Relaxed surfaces of ZrPdSn (Pnma)

Miller indices refer to the conventional cell with roughly a = 6.8 Å, b = 4.2 Å, c = 8.1 Å. A slab's termination, or an adsorbate's site, needn't be the most stable one. Unless it was free, the lattice is the bulk crystal's, which may come from another functional.

A (101) slab (12 Pd, 12 Sn and 12 Zr atoms), relaxed in r2SCAN:
36
Lattice="4.2552 0 0 0 10.6158 0 0 0 29.3634" pbc="T T F"
Sn 1.064 7.809 7.359
Zr 3.191 9.945 7.964
Zr 1.064 4.921 8.203
Sn 1.064 1.343 8.365
Pd 3.191 2.978 8.468
Pd 3.191 7.289 9.023
Pd 1.064 9.41 9.746
Sn 3.191 4.886 10.281
Pd 1.064 3.224 10.53
Zr 3.191 1.186 10.775
Zr 1.064 6.701 11.105
Sn 3.191 8.867 11.307
Sn 1.064 1.776 12.772
Zr 3.191 3.953 13.056
Zr 1.064 9.501 13.243
Pd 3.191 7.396 13.599
Sn 1.064 5.8 13.924
Pd 3.191 1.27 14.315
Pd 1.064 3.337 15.048
Sn 3.191 9.423 15.439
Pd 1.064 7.827 15.765
Zr 3.191 5.721 16.121
Zr 1.064 0.654 16.307
Sn 3.191 2.83 16.591
Sn 1.064 6.356 18.056
Zr 3.191 8.522 18.259
Zr 1.064 3.42 18.589
Pd 3.191 1.383 18.834
Sn 1.064 10.336 19.082
Pd 3.191 5.813 19.617
Pd 1.064 7.934 20.34
Pd 1.064 1.629 20.896
Sn 3.191 3.264 20.999
Zr 3.191 10.301 21.16
Zr 1.064 5.277 21.399
Sn 3.191 7.413 22.004

A (101) slab (12 Pd, 12 Sn and 12 Zr atoms), relaxed in r2SCAN with the first 14 atoms held:
36
Lattice="4.2552 0 0 0 10.6158 0 0 0 30.0153" pbc="T T F"
Pd 3.191 1.29 11.993
Pd 1.064 3.316 12.761
Sn 3.191 9.452 13.101
Pd 1.064 7.858 13.432
Zr 3.191 5.692 13.826
Zr 1.064 0.613 14.088
Sn 3.191 2.778 14.297
Sn 1.064 6.435 15.718
Zr 3.191 8.6 15.928
Zr 1.064 3.521 16.189
Pd 3.191 1.355 16.583
Sn 1.064 10.377 16.914
Pd 3.191 5.897 17.254
Pd 1.064 7.923 18.023
Sn 3.191 4.773 7.552
Zr 3.191 1.621 8.376
Pd 1.064 3.475 8.545
Pd 1.064 10.433 8.541
Sn 3.191 8.689 8.665
Zr 1.064 6.537 8.764
Sn 1.064 1.698 10.522
Zr 3.191 3.984 10.594
Zr 1.064 9.265 10.939
Pd 3.191 7.408 11.179
Sn 1.064 5.792 11.636
Sn 3.191 3.421 18.379
Pd 1.064 1.805 18.837
Zr 3.191 10.564 19.076
Zr 1.064 5.229 19.421
Sn 3.191 7.515 19.493
Zr 3.191 2.676 21.251
Sn 1.064 0.525 21.35
Pd 3.191 5.738 21.47
Pd 3.191 9.396 21.475
Zr 1.064 7.593 21.639
Sn 1.064 4.44 22.463

A (201) slab (16 Pd, 16 Sn and 16 Zr atoms), relaxed in r2SCAN:
48
Lattice="4.2552 0 0 0 17.4376 0 0 0 27.1008" pbc="T T F"
Sn 1.064 2.69 7.425
Pd 3.191 4.173 7.937
Sn 1.064 9.051 8.118
Zr 1.064 6.093 8.306
Zr 1.064 14.167 8.496
Sn 3.191 16.096 8.457
Pd 1.064 0.215 8.827
Zr 3.191 1.798 9.449
Zr 3.191 10.803 9.407
Pd 3.191 7.947 9.565
Pd 1.064 3.736 10.126
Sn 3.191 5.32 10.277
Pd 3.191 13.925 10.378
Sn 1.064 12.321 10.801
Pd 1.064 9.578 10.909
Zr 1.064 15.86 10.942
Sn 1.064 1.451 11.554
Zr 1.064 6.716 11.624
Sn 3.191 8.741 12.282
Zr 3.191 3.499 12.619
Zr 3.191 11.612 12.788
Pd 3.191 0.554 12.888
Sn 3.191 15.239 12.97
Pd 1.064 13.67 13.2
Pd 3.191 6.572 13.901
Sn 1.064 5.003 14.131
Pd 1.064 2.251 14.213
Zr 1.064 8.63 14.313
Zr 1.064 16.744 14.482
Sn 1.064 11.501 14.819
Sn 3.191 1.353 15.546
Zr 3.191 13.526 15.477
Zr 3.191 4.382 16.159
Pd 3.191 10.664 16.191
Sn 3.191 7.921 16.3
Pd 1.064 6.317 16.722
Sn 1.064 14.922 16.824
Pd 3.191 16.506 16.975
Pd 1.064 12.295 17.536
Zr 1.064 1.006 17.652
Zr 1.064 9.44 17.693
Pd 3.191 2.589 18.274
Sn 1.064 4.146 18.644
Zr 3.191 6.076 18.605
Zr 3.191 14.149 18.795
Sn 3.191 11.191 18.983
Pd 1.064 16.069 19.164
Sn 3.191 0.115 19.676
